Relaxed structures from a DFT study of C at the coincidence interface of Rh(111) with Si-terminated 3C-SiC(111)

They can include metastable forms and reference structures, such as a clean host or a free molecule. Learned potentials proposed many of the starting structures, and made any amorphous part.

A periodic cell (CRh108), relaxed in r2SCAN:
109
Lattice="11.4019 0 0 0 11.4019 0 0 0 11.4019" pbc="T T T"
Rh 7.599 7.603 -0.001
C 1.898 1.901 1.9
Rh 3.896 1.901 1.9
Rh 7.599 1.901 1.9
Rh 11.302 1.901 1.9
Rh 5.707 3.815 1.9
Rh 9.492 3.815 1.9
Rh 1.898 3.899 1.899
Rh 3.812 5.71 1.9
Rh 7.6 5.703 1.9
Rh 11.386 5.71 1.901
Rh 1.898 7.602 1.9
Rh 5.699 7.602 1.9
Rh 9.499 7.603 1.9
Rh 3.812 9.494 1.899
Rh 7.599 9.502 1.9
Rh 11.387 9.495 1.9
Rh 1.899 11.305 1.901
Rh 5.707 11.39 1.9
Rh 9.491 11.389 1.9
Rh 5.707 1.901 3.813
Rh 9.492 1.901 3.813
Rh 3.827 3.83 3.829
Rh 7.599 3.805 3.803
Rh 11.371 3.83 3.829
Rh 1.898 5.71 3.813
Rh 5.706 5.708 3.803
Rh 9.493 5.709 3.803
Rh 3.802 7.602 3.803
Rh 7.6 7.602 3.801
Rh 11.397 7.603 3.803
Rh 1.898 9.494 3.814
Rh 5.706 9.495 3.802
Rh 9.493 9.496 3.803
Rh 3.827 11.374 3.829
Rh 7.599 11.4 3.803
Rh 11.371 11.375 3.829
Rh 1.899 1.901 3.898
Rh 9.493 -0.001 5.707
Rh 3.811 1.901 5.709
Rh 7.599 1.901 5.701
Rh 11.387 1.901 5.709
Rh 1.898 3.815 5.709
Rh 5.706 3.803 5.707
Rh 9.493 3.804 5.708
Rh 3.8 5.708 5.707
Rh 7.599 5.704 5.703
Rh 11.398 5.709 5.708
Rh 1.898 7.602 5.701
Rh 5.701 7.602 5.703
Rh 9.498 7.603 5.703
Rh 3.8 9.495 5.707
Rh 7.599 9.5 5.703
Rh 11.398 9.496 5.707
Rh 1.898 11.39 5.709
Rh 5.705 11.401 5.707
Rh 7.599 0 7.601
Rh 1.898 1.901 7.601
Rh 5.699 1.901 7.601
Rh 9.499 1.901 7.601
Rh 3.802 3.805 7.601
Rh 7.599 3.803 7.601
Rh 11.397 3.804 7.601
Rh 1.899 5.702 7.601
Rh 5.701 5.704 7.601
Rh 9.498 5.704 7.601
Rh 3.799 7.602 7.601
Rh 7.599 7.602 7.601
Rh 11.399 7.603 7.601
Rh 1.898 9.502 7.601
Rh 5.701 9.5 7.6
Rh 9.498 9.501 7.601
Rh 3.802 11.4 7.601
Rh 11.397 11.4 7.601
Rh 5.705 -0.001 9.494
Rh 9.493 -0.001 9.495
Rh 3.812 1.901 9.493
Rh 7.599 1.901 9.501
Rh 11.387 1.901 9.493
Rh 1.898 3.815 9.493
Rh 5.706 3.803 9.495
Rh 9.493 3.804 9.494
Rh 3.801 5.709 9.494
Rh 7.599 5.704 9.499
Rh 11.398 5.709 9.495
Rh 1.898 7.602 9.501
Rh 5.701 7.602 9.499
Rh 9.497 7.603 9.499
Rh 3.801 9.495 9.494
Rh 7.599 9.501 9.499
Rh 11.398 9.496 9.495
Rh 1.898 11.389 9.493
Rh 1.898 1.902 11.304
Rh 5.707 1.901 11.389
Rh 9.491 1.901 11.389
Rh 3.827 3.83 11.373
Rh 7.599 3.805 11.398
Rh 11.371 3.83 11.373
Rh 1.899 5.71 11.388
Rh 5.706 5.709 11.399
Rh 9.493 5.709 11.399
Rh 3.802 7.602 11.399
Rh 11.396 7.603 11.398
Rh 1.899 9.495 11.389
Rh 5.706 9.495 11.399
Rh 9.493 9.496 11.399
Rh 3.827 11.375 11.373
Rh 7.599 11.399 11.399
Rh 11.371 11.375 11.373

A periodic cell (CRh107), relaxed in r2SCAN:
108
Lattice="11.4019 0 0 0 11.4019 0 0 0 11.4019" pbc="T T T"
Rh 5.635 1.849 0.001
C 7.599 1.85 0.003
Rh 9.563 1.848 0.003
Rh 1.898 1.887 0.002
Rh 0.005 3.805 0.003
Rh 3.791 3.805 0.002
Rh 7.598 3.853 0.002
Rh 1.898 5.705 0.002
Rh 5.689 5.693 0.003
Rh 9.508 5.693 0.003
Rh 3.803 7.595 0.002
Rh 7.598 7.607 0.002
Rh 11.394 7.595 0.003
Rh 1.897 9.486 0.002
Rh 5.729 9.517 0.002
Rh 9.468 9.515 0.003
Rh 3.804 11.368 0.003
Rh 11.392 11.367 0.002
Rh 3.799 1.888 1.906
Rh 11.399 1.888 1.906
Rh 1.898 3.791 1.904
Rh 5.672 3.811 1.929
Rh 9.525 3.812 1.929
Rh 0.003 5.695 1.906
Rh 3.793 5.695 1.907
Rh 7.599 5.692 1.912
Rh 1.898 7.589 1.908
Rh 5.698 7.598 1.902
Rh 9.499 7.598 1.903
Rh 3.798 9.486 1.903
Rh 7.599 9.516 1.871
Rh 11.399 9.485 1.903
Rh 1.897 11.386 1.903
Rh 5.697 11.357 1.904
Rh 9.502 11.357 1.905
Rh 7.599 1.848 1.967
Rh 1.898 1.889 3.8
Rh 5.694 1.888 3.802
Rh 9.502 1.888 3.803
Rh 0.002 3.785 3.808
Rh 3.794 3.786 3.808
Rh 7.598 3.805 3.81
Rh 1.898 5.689 3.805
Rh 5.695 5.696 3.808
Rh 9.502 5.695 3.809
Rh 3.799 7.592 3.802
Rh 7.599 7.595 3.798
Rh 11.399 7.592 3.803
Rh 1.897 9.488 3.807
Rh 5.698 9.486 3.802
Rh 9.499 9.486 3.803
Rh 3.796 11.39 3.805
Rh 7.598 11.367 3.796
Rh 11.4 11.39 3.805
Rh 3.801 1.889 5.703
Rh 7.599 1.887 5.703
Rh 11.396 1.889 5.704
Rh 1.898 3.787 5.703
Rh 5.697 3.791 5.704
Rh 9.5 3.791 5.703
Rh 0 5.689 5.703
Rh 3.795 5.69 5.704
Rh 7.598 5.704 5.703
Rh 1.898 7.587 5.703
Rh 5.693 7.59 5.703
Rh 9.505 7.589 5.704
Rh 0.001 9.488 5.703
Rh 3.794 9.488 5.703
Rh 7.598 9.487 5.703
Rh 1.897 11.393 5.704
Rh 5.697 11.386 5.703
Rh 9.5 11.387 5.703
Rh 1.898 1.889 7.606
Rh 5.695 1.887 7.604
Rh 9.502 1.888 7.605
Rh 0.002 3.786 7.599
Rh 3.794 3.786 7.599
Rh 7.599 3.805 7.597
Rh 1.898 5.689 7.601
Rh 5.695 5.695 7.598
Rh 9.503 5.695 7.598
Rh 3.798 7.593 7.604
Rh 7.598 7.595 7.609
Rh 11.398 7.591 7.604
Rh 1.897 9.488 7.6
Rh 5.698 9.486 7.604
Rh 9.499 9.486 7.604
Rh 3.796 11.39 7.602
Rh 7.599 11.367 7.61
Rh 11.4 11.39 7.601
Rh 7.598 1.849 9.44
Rh 3.798 1.888 9.5
Rh 11.398 1.888 9.5
Rh 1.897 3.791 9.502
Rh 5.671 3.812 9.476
Rh 9.525 3.812 9.478
Rh 0.002 5.696 9.5
Rh 3.792 5.695 9.501
Rh 7.599 5.693 9.495
Rh 1.897 7.59 9.499
Rh 5.698 7.599 9.504
Rh 9.499 7.597 9.505
Rh 3.798 9.486 9.503
Rh 7.599 9.517 9.535
Rh 11.399 9.485 9.503
Rh 1.898 11.386 9.503
Rh 5.696 11.357 9.502
Rh 9.501 11.357 9.502

A periodic cell (C37Rh84Si36), relaxed in r2SCAN with the first 30 atoms held:
157
Lattice="8.0618 4.6545 0 -8.0618 4.6545 0 0 0 25.4217" pbc="T T T"
Si -5.378 3.107 21.382
Si -0.003 3.106 21.382
Si 5.372 3.107 21.382
Si -2.696 4.651 21.382
Si 2.679 4.651 21.382
Si 8.053 4.651 21.382
Si -5.375 6.2 21.382
Si 0 6.201 21.382
Si 5.374 6.201 21.382
C -4.483 4.653 21.872
C 0.892 4.653 21.872
C 6.267 4.653 21.872
C 0.892 1.55 22.005
C -1.796 3.102 22.023
C 3.579 3.101 22.023
C -1.795 6.204 22.005
C 3.579 6.204 22.005
C 0.892 7.756 22.023
Rh -3.145 2.312 23.864
Rh -0.437 2.327 23.864
Rh 2.23 2.311 23.864
Rh -7.18 4.664 23.864
Rh -4.483 4.653 23.932
Rh -1.805 4.665 23.864
Rh 0.892 4.653 23.932
Rh 3.57 4.665 23.864
Rh 6.267 4.653 23.932
Rh -3.124 6.982 23.864
Rh -0.458 6.966 23.864
Rh 2.251 6.982 23.864
Rh 0.892 1.552 0.59
Rh -1.796 6.207 0.593
Rh 3.579 6.207 0.594
Rh -1.799 1.565 0.653
Rh -5.837 3.869 0.653
Rh -3.125 3.876 0.653
Rh -0.462 3.868 0.653
Rh 2.25 3.875 0.653
Rh 4.914 3.869 0.653
Rh -4.487 6.219 0.653
Rh 0.888 6.218 0.652
Rh -0.437 8.531 0.653
Rh -0.45 0.778 2.816
Rh -4.482 3.103 2.816
Rh -1.797 3.104 2.846
Rh 0.892 3.103 2.815
Rh 3.581 3.105 2.846
Rh -5.827 5.432 2.816
Rh -3.137 5.433 2.816
Rh -0.453 5.432 2.816
Rh 2.237 5.433 2.817
Rh 4.921 5.432 2.817
Rh -1.795 7.757 2.815
Rh 0.892 7.757 2.846
Rh -3.142 2.33 5.018
Rh -0.454 2.329 5.012
Rh 2.236 2.332 5.011
Rh -7.168 4.656 5.012
Rh -4.48 4.655 5.017
Rh -1.795 4.661 5.016
Rh 0.892 4.659 5.017
Rh 3.582 4.661 5.019
Rh 6.264 4.655 5.017
Rh -3.136 6.982 5.016
Rh -0.454 6.983 5.015
Rh 2.237 6.982 5.019
Rh -1.79 1.562 7.198
Rh 0.892 1.556 7.181
Rh -5.835 3.885 7.2
Rh -3.153 3.883 7.202
Rh -0.461 3.889 7.199
Rh 2.239 3.874 7.198
Rh 4.93 3.896 7.203
Rh -4.471 6.214 7.199
Rh -1.794 6.21 7.223
Rh 0.9 6.197 7.202
Rh 3.579 6.21 7.224
Rh -0.452 8.526 7.199
Rh -0.52 0.734 9.376
Rh -4.493 3.113 9.417
Rh -1.827 3.126 9.353
Rh 3.612 3.128 9.353
Rh 0.885 3.187 9.372
Rh -5.75 5.401 9.376
Rh -3.14 5.426 9.417
Rh -0.443 5.437 9.416
Rh 2.236 5.422 9.418
Rh 4.934 5.44 9.417
Rh 0.893 7.726 9.354
Rh -1.801 7.766 9.416
C 0.892 1.555 10.54
Rh -3.131 2.311 11.577
Rh -1.801 4.658 11.574
Rh 3.558 4.662 11.577
Rh -3.134 6.994 11.573
Rh -0.446 6.979 11.574
Rh 2.25 7.003 11.576
Rh -0.518 2.368 11.688
Rh 2.303 2.368 11.689
Rh -7.167 4.583 11.691
Rh -4.439 4.638 11.809
Rh 6.229 4.633 11.809
Rh 0.889 4.705 11.798
Si -2.717 1.603 13.804
Si 2.74 4.648 13.804
Si -2.634 4.652 13.803
Si -0.033 6.254 13.802
Si -2.721 7.706 13.803
Si 2.649 7.708 13.805
Si 2.652 1.585 13.855
Si -0.02 3.058 13.855
Si -8.02 4.661 13.856
C -4.483 4.648 14.365
C 0.895 4.656 14.366
C 6.261 4.655 14.365
C 0.891 1.55 14.544
C -1.798 3.106 14.517
C 3.583 3.101 14.517
C -1.796 6.204 14.5
C 3.578 6.204 14.501
C 0.889 7.751 14.517
Si -4.481 4.649 16.327
Si 0.893 4.656 16.327
Si 6.262 4.653 16.327
Si 0.891 1.55 16.397
Si -1.798 3.102 16.379
Si 3.58 3.103 16.379
Si -1.796 6.204 16.366
Si 3.579 6.204 16.366
Si 0.892 7.753 16.379
C -0.909 1.539 16.979
C -3.595 3.11 16.974
C 1.783 3.115 16.979
C -6.261 4.65 16.978
C -0.887 4.655 16.971
C 4.485 4.655 16.974
C -3.592 6.192 16.971
C 1.784 6.194 16.974
C -0.908 7.766 16.971
Si -0.906 1.542 18.869
Si -3.592 3.108 18.866
Si 1.784 3.11 18.869
Si -6.265 4.652 18.869
Si -0.891 4.654 18.864
Si 4.483 4.654 18.866
Si -3.591 6.196 18.864
Si 1.784 6.197 18.866
Si -0.905 7.763 18.864
C -2.699 1.563 19.479
C 2.677 1.562 19.477
C -0.012 3.09 19.478
C -8.052 4.651 19.477
C -2.677 4.652 19.477
C 2.698 4.653 19.479
C -0.01 6.217 19.477
C -2.7 7.744 19.477
C 2.676 7.743 19.479

A periodic cell (C37Rh84Si36), relaxed in r2SCAN with the first 30 atoms held:
157
Lattice="8.0618 4.6545 0 -8.0618 4.6545 0 0 0 25.4217" pbc="T T T"
Si -5.378 3.107 21.382
Si -0.003 3.106 21.382
Si 5.372 3.107 21.382
Si -2.696 4.651 21.382
Si 2.679 4.651 21.382
Si 8.053 4.651 21.382
Si -5.375 6.2 21.382
Si 0 6.201 21.382
Si 5.374 6.201 21.382
C -4.483 4.653 21.872
C 0.892 4.653 21.872
C 6.267 4.653 21.872
C 0.892 1.55 22.005
C -1.796 3.102 22.023
C 3.579 3.101 22.023
C -1.795 6.204 22.005
C 3.579 6.204 22.005
C 0.892 7.756 22.023
Rh -3.145 2.312 23.864
Rh -0.437 2.327 23.864
Rh 2.23 2.311 23.864
Rh -7.18 4.664 23.864
Rh -4.483 4.653 23.932
Rh -1.805 4.665 23.864
Rh 0.892 4.653 23.932
Rh 3.57 4.665 23.864
Rh 6.267 4.653 23.932
Rh -3.124 6.982 23.864
Rh -0.458 6.966 23.864
Rh 2.251 6.982 23.864
Rh 0.885 1.553 0.592
Rh -5.843 3.869 0.649
Rh -1.801 6.207 0.592
Rh 3.573 6.207 0.591
Rh -1.807 1.565 0.652
Rh -3.13 3.876 0.651
Rh -0.467 3.869 0.652
Rh 2.244 3.876 0.652
Rh 4.907 3.869 0.652
Rh -4.493 6.219 0.65
Rh 0.881 6.219 0.651
Rh -0.444 8.531 0.653
Rh -0.462 0.779 2.815
Rh -4.495 3.104 2.812
Rh -1.807 3.106 2.843
Rh 0.88 3.102 2.815
Rh 3.568 3.103 2.843
Rh -5.839 5.432 2.812
Rh -3.15 5.433 2.813
Rh -0.464 5.432 2.815
Rh 2.225 5.432 2.815
Rh 4.909 5.433 2.815
Rh -1.807 7.758 2.814
Rh 0.88 7.758 2.843
Rh -3.157 2.331 5.01
Rh -0.469 2.329 5.016
Rh 2.216 2.333 5.013
Rh -7.188 4.66 5.008
Rh -4.497 4.66 5.009
Rh -1.809 4.659 5.014
Rh 0.873 4.656 5.015
Rh 3.565 4.658 5.016
Rh 6.248 4.656 5.015
Rh -3.155 6.985 5.013
Rh -0.473 6.985 5.015
Rh 2.217 6.979 5.008
Rh -1.822 1.559 7.193
Rh 0.856 1.552 7.212
Rh -5.851 3.889 7.161
Rh -3.164 3.889 7.188
Rh -0.475 3.895 7.201
Rh 2.205 3.868 7.199
Rh 4.896 3.888 7.202
Rh -4.489 6.203 7.196
Rh -1.812 6.213 7.221
Rh 0.883 6.205 7.199
Rh 3.549 6.198 7.208
Rh -0.481 8.539 7.196
Rh -0.531 0.794 9.377
Rh -4.441 3.082 9.352
Rh -1.819 3.122 9.372
Rh 0.843 3.115 9.402
Rh 3.559 3.106 9.377
Rh -3.146 5.442 9.405
Rh -0.459 5.428 9.411
Rh 2.201 5.386 9.383
Rh 4.899 5.422 9.408
Rh -5.834 5.506 9.364
Rh 0.818 7.733 9.353
Rh -1.832 7.78 9.404
C -5.779 3.904 10.553
Rh -3.127 2.299 11.607
Rh -0.476 2.359 11.588
Rh 2.213 2.36 11.604
Rh -7.297 4.711 11.615
Rh -1.856 4.654 11.586
Rh 3.521 4.66 11.585
Rh -3.173 7.009 11.594
Rh -0.512 6.952 11.601
Rh 6.225 4.649 11.688
Rh 0.842 4.663 11.704
Rh 2.214 6.937 11.693
Rh -4.512 4.659 11.94
Si -2.7 1.591 13.817
Si 2.667 1.606 13.82
Si -0.009 3.05 13.808
Si -8.003 4.653 13.846
Si -2.601 4.651 13.835
Si 2.749 4.654 13.816
Si -0.008 6.253 13.808
Si -2.701 7.706 13.808
Si 2.68 7.7 13.867
C 6.278 4.649 14.375
C -4.457 4.658 14.377
C 0.908 4.651 14.367
C 0.909 1.551 14.522
C -1.773 3.095 14.514
C 3.596 3.104 14.512
C -1.773 6.207 14.515
C 3.603 6.196 14.529
C 0.907 7.757 14.527
Si -4.468 4.657 16.333
Si 0.902 4.652 16.325
Si 6.274 4.651 16.33
Si 0.904 1.552 16.382
Si -1.781 3.099 16.378
Si 3.59 3.103 16.377
Si -1.781 6.206 16.377
Si 3.593 6.2 16.387
Si 0.902 7.754 16.387
C -0.895 1.538 16.978
C -3.581 3.112 16.976
C 1.793 3.113 16.978
C -6.25 4.653 16.977
C -0.878 4.652 16.976
C 4.497 4.65 16.983
C -3.58 6.196 16.976
C 1.792 6.192 16.98
C -0.896 7.766 16.981
Si -0.897 1.542 18.868
Si -3.584 3.109 18.868
Si 1.79 3.109 18.868
Si -6.258 4.653 18.868
Si -0.885 4.653 18.867
Si 4.49 4.652 18.87
Si -3.584 6.197 18.868
Si 1.79 6.195 18.869
Si -0.898 7.763 18.869
C -2.692 1.563 19.479
C 2.683 1.563 19.479
C -0.006 3.089 19.479
C -8.045 4.652 19.48
C -2.671 4.652 19.479
C 2.703 4.652 19.481
C -0.005 6.217 19.48
C -2.693 7.743 19.481
C 2.681 7.743 19.479

A periodic cell (C37Rh84Si36), relaxed in r2SCAN with the first 30 atoms held:
157
Lattice="8.0618 4.6545 0 -8.0618 4.6545 0 0 0 25.4217" pbc="T T T"
Si -5.378 3.107 21.382
Si -0.003 3.106 21.382
Si 5.372 3.107 21.382
Si -2.696 4.651 21.382
Si 2.679 4.651 21.382
Si 8.053 4.651 21.382
Si -5.375 6.2 21.382
Si 0 6.201 21.382
Si 5.374 6.201 21.382
C -4.483 4.653 21.872
C 0.892 4.653 21.872
C 6.267 4.653 21.872
C 0.892 1.55 22.005
C -1.796 3.102 22.023
C 3.579 3.101 22.023
C -1.795 6.204 22.005
C 3.579 6.204 22.005
C 0.892 7.756 22.023
Rh -3.145 2.312 23.864
Rh -0.437 2.327 23.864
Rh 2.23 2.311 23.864
Rh -7.18 4.664 23.864
Rh -4.483 4.653 23.932
Rh -1.805 4.665 23.864
Rh 0.892 4.653 23.932
Rh 3.57 4.665 23.864
Rh 6.267 4.653 23.932
Rh -3.124 6.982 23.864
Rh -0.458 6.966 23.864
Rh 2.251 6.982 23.864
Rh -1.799 1.565 0.647
Rh 0.892 1.551 0.589
Rh -5.836 3.868 0.648
Rh -3.124 3.876 0.648
Rh -0.462 3.869 0.649
Rh 2.25 3.876 0.649
Rh 4.912 3.869 0.648
Rh -4.488 6.219 0.648
Rh -1.796 6.207 0.589
Rh 0.888 6.219 0.649
Rh 3.579 6.207 0.59
Rh -0.438 8.53 0.648
Rh -0.451 0.778 2.808
Rh -4.482 3.103 2.807
Rh -1.796 3.103 2.837
Rh 0.892 3.104 2.808
Rh 3.58 3.103 2.837
Rh -5.828 5.431 2.807
Rh -3.138 5.433 2.808
Rh -0.452 5.431 2.809
Rh 2.236 5.432 2.809
Rh 4.922 5.432 2.808
Rh -1.795 7.758 2.808
Rh 0.892 7.759 2.837
Rh -3.131 2.335 4.999
Rh -0.451 2.324 5.003
Rh 2.233 2.327 5.004
Rh -7.168 4.648 4.999
Rh -4.482 4.656 5.007
Rh -1.796 4.661 5.005
Rh 0.892 4.655 5.006
Rh 3.583 4.66 5.003
Rh 6.266 4.656 5.011
Rh -3.148 6.986 4.999
Rh -0.456 6.986 5.003
Rh 2.239 6.982 5.005
Rh 0.894 1.525 7.172
Rh -1.78 1.552 7.199
Rh -5.826 3.882 7.199
Rh -3.139 3.883 7.198
Rh -0.46 3.886 7.169
Rh 2.237 3.873 7.168
Rh 4.918 3.897 7.2
Rh -4.483 6.21 7.197
Rh -1.822 6.223 7.172
Rh 0.9 6.215 7.168
Rh 3.605 6.226 7.172
Rh -0.461 8.526 7.2
Rh -0.461 0.764 9.403
Rh 0.878 3.041 9.366
Rh -4.487 3.122 9.396
Rh -1.815 3.091 9.374
Rh 3.602 3.096 9.374
Rh -5.81 5.429 9.396
Rh -3.151 5.422 9.396
Rh 4.942 5.432 9.402
Rh -0.504 5.479 9.366
Rh 2.303 5.454 9.366
Rh -1.803 7.777 9.402
Rh 0.889 7.786 9.374
C 0.893 4.661 10.392
Rh -3.129 2.315 11.585
Rh -0.45 2.342 11.597
Rh 2.254 2.307 11.594
Rh -7.19 4.659 11.585
Rh -1.826 4.655 11.593
Rh 3.572 4.654 11.598
Rh -3.127 7.004 11.584
Rh -0.442 6.98 11.599
Rh 2.247 7.015 11.593
Rh -4.482 4.658 11.691
Rh 6.267 4.658 11.729
Rh 0.892 4.658 12.24
Si -2.721 1.598 13.806
Si 2.656 1.597 13.81
Si -8.011 4.655 13.807
Si -2.638 4.654 13.81
Si -2.717 7.708 13.807
Si 2.657 7.71 13.811
Si -0.035 3.048 13.878
Si 2.746 4.655 13.878
Si -0.037 6.26 13.878
C -4.483 4.654 14.362
C 6.266 4.654 14.357
C 0.895 1.543 14.521
C -1.805 3.1 14.519
C 3.585 3.095 14.52
C 0.891 4.654 14.494
C -1.805 6.206 14.522
C 3.584 6.213 14.522
C 0.894 7.766 14.52
Si -4.483 4.654 16.326
Si 6.266 4.654 16.322
Si 0.895 1.549 16.385
Si -1.799 3.103 16.385
Si 3.579 3.099 16.385
Si 0.892 4.654 16.365
Si -1.799 6.203 16.385
Si 3.579 6.208 16.385
Si 0.894 7.758 16.385
C -0.906 1.54 16.976
C -3.594 3.114 16.981
C 1.784 3.107 16.993
C -6.26 4.654 16.981
C -0.894 4.653 16.993
C 4.487 4.654 16.976
C -3.594 6.192 16.981
C 1.784 6.2 16.993
C -0.906 7.767 16.976
Si -0.904 1.542 18.867
Si -3.592 3.11 18.871
Si 1.785 3.106 18.875
Si -6.264 4.653 18.871
Si -0.895 4.653 18.875
Si 4.484 4.653 18.867
Si -3.592 6.196 18.871
Si 1.785 6.201 18.875
Si -0.905 7.764 18.867
C -2.698 1.563 19.479
C 2.678 1.561 19.485
C -0.013 3.089 19.482
C -8.051 4.652 19.479
C -2.679 4.652 19.485
C 2.699 4.652 19.482
C -0.011 6.218 19.482
C -2.699 7.744 19.479
C 2.676 7.746 19.485

A periodic cell (C37Rh84Si36), relaxed in r2SCAN with the first 30 atoms held:
157
Lattice="8.0618 4.6545 0 -8.0618 4.6545 0 0 0 25.4217" pbc="T T T"
Si -5.378 3.107 21.382
Si -0.003 3.106 21.382
Si 5.372 3.107 21.382
Si -2.696 4.651 21.382
Si 2.679 4.651 21.382
Si 8.053 4.651 21.382
Si -5.375 6.2 21.382
Si 0 6.201 21.382
Si 5.374 6.201 21.382
C -4.483 4.653 21.872
C 0.892 4.653 21.872
C 6.267 4.653 21.872
C 0.892 1.55 22.005
C -1.796 3.102 22.023
C 3.579 3.101 22.023
C -1.795 6.204 22.005
C 3.579 6.204 22.005
C 0.892 7.756 22.023
Rh -3.145 2.312 23.864
Rh -0.437 2.327 23.864
Rh 2.23 2.311 23.864
Rh -7.18 4.664 23.864
Rh -4.483 4.653 23.932
Rh -1.805 4.665 23.864
Rh 0.892 4.653 23.932
Rh 3.57 4.665 23.864
Rh 6.267 4.653 23.932
Rh -3.124 6.982 23.864
Rh -0.458 6.966 23.864
Rh 2.251 6.982 23.864
Rh 0.892 1.552 0.592
Rh -1.796 6.208 0.593
Rh 3.58 6.206 0.593
Rh -1.799 1.566 0.653
Rh -5.836 3.868 0.655
Rh -3.125 3.876 0.654
Rh -0.462 3.869 0.654
Rh 2.25 3.876 0.653
Rh 4.914 3.869 0.654
Rh -4.487 6.219 0.652
Rh 0.887 6.219 0.654
Rh -0.437 8.531 0.654
Rh -0.452 0.777 2.817
Rh -4.48 3.103 2.819
Rh -1.797 3.103 2.85
Rh 0.888 3.104 2.811
Rh 3.584 3.106 2.842
Rh -5.827 5.428 2.812
Rh -3.136 5.432 2.816
Rh -0.452 5.433 2.819
Rh 2.237 5.434 2.817
Rh 4.922 5.434 2.818
Rh -1.794 7.756 2.817
Rh 0.891 7.756 2.849
Rh -3.142 2.331 5.021
Rh -0.455 2.334 5.015
Rh 2.233 2.33 4.977
Rh -4.487 4.649 5.019
Rh -7.162 4.651 5.015
Rh -1.799 4.662 5.02
Rh 0.883 4.655 5.017
Rh 3.591 4.656 5.015
Rh 6.273 4.659 5.022
Rh -3.134 6.989 5.014
Rh -0.453 6.984 5.02
Rh 2.235 6.974 5.021
Rh 0.823 1.514 7.18
Rh -1.795 1.559 7.223
Rh -5.826 3.85 7.207
Rh -3.149 3.867 7.224
Rh -0.486 3.911 7.211
Rh 2.232 3.948 7.165
Rh 4.955 3.909 7.206
Rh -4.417 6.173 7.171
Rh -1.791 6.217 7.237
Rh 0.89 6.207 7.226
Rh 3.588 6.207 7.238
Rh -0.454 8.519 7.223
C 2.217 2.326 8.35
Rh -0.489 0.745 9.448
Rh -4.474 3.111 9.429
Rh -1.8 3.095 9.388
Rh 4.935 5.441 9.426
Rh -0.432 5.452 9.429
Rh -1.794 7.764 9.425
Rh 0.888 7.762 9.389
Rh 3.651 3.14 9.455
Rh 0.815 3.165 9.498
Rh -5.798 5.352 9.504
Rh -3.111 5.395 9.451
Rh 2.225 5.457 9.453
Rh -3.123 2.315 11.601
Rh -0.451 2.339 11.613
Rh 2.252 2.317 11.646
Rh -1.803 4.647 11.599
Rh -7.201 4.654 11.61
Rh 3.563 4.666 11.607
Rh -3.123 6.994 11.611
Rh -0.436 6.974 11.601
Rh 2.242 7.012 11.594
Rh -4.473 4.656 11.823
Rh 0.897 4.659 11.829
Rh 6.265 4.657 11.783
Si -2.721 1.6 13.815
Si 2.652 1.602 13.831
Si -0.031 3.052 13.822
Si -8.011 4.655 13.822
Si -2.633 4.655 13.815
Si 2.74 4.652 13.822
Si -0.034 6.256 13.816
Si -2.72 7.709 13.821
Si 2.653 7.707 13.815
C -4.483 4.654 14.361
C 0.891 4.655 14.363
C 6.264 4.655 14.362
C 0.889 1.55 14.522
C -1.797 3.103 14.514
C 3.581 3.104 14.521
C -1.795 6.205 14.514
C 3.578 6.206 14.514
C 0.891 7.756 14.515
Si -4.483 4.653 16.325
Si 0.891 4.654 16.326
Si 6.265 4.654 16.325
Si 0.89 1.551 16.38
Si -1.796 3.102 16.376
Si 3.579 3.103 16.38
Si -1.795 6.205 16.375
Si 3.579 6.205 16.376
Si 0.891 7.756 16.376
C -0.908 1.54 16.975
C -3.594 3.113 16.974
C 1.78 3.113 16.975
C -6.262 4.653 16.974
C -0.887 4.654 16.973
C 4.487 4.655 16.976
C -3.593 6.194 16.974
C 1.781 6.194 16.974
C -0.907 7.767 16.974
Si -0.905 1.543 18.866
Si -3.592 3.11 18.866
Si 1.782 3.11 18.867
Si -6.265 4.653 18.866
Si -0.891 4.653 18.866
Si 4.483 4.654 18.867
Si -3.591 6.197 18.866
Si 1.783 6.197 18.866
Si -0.905 7.764 18.866
C -2.698 1.564 19.479
C 2.677 1.563 19.478
C -0.012 3.09 19.478
C -8.052 4.652 19.478
C -2.677 4.652 19.478
C 2.697 4.653 19.478
C -0.011 6.218 19.478
C -2.7 7.744 19.478
C 2.675 7.744 19.478
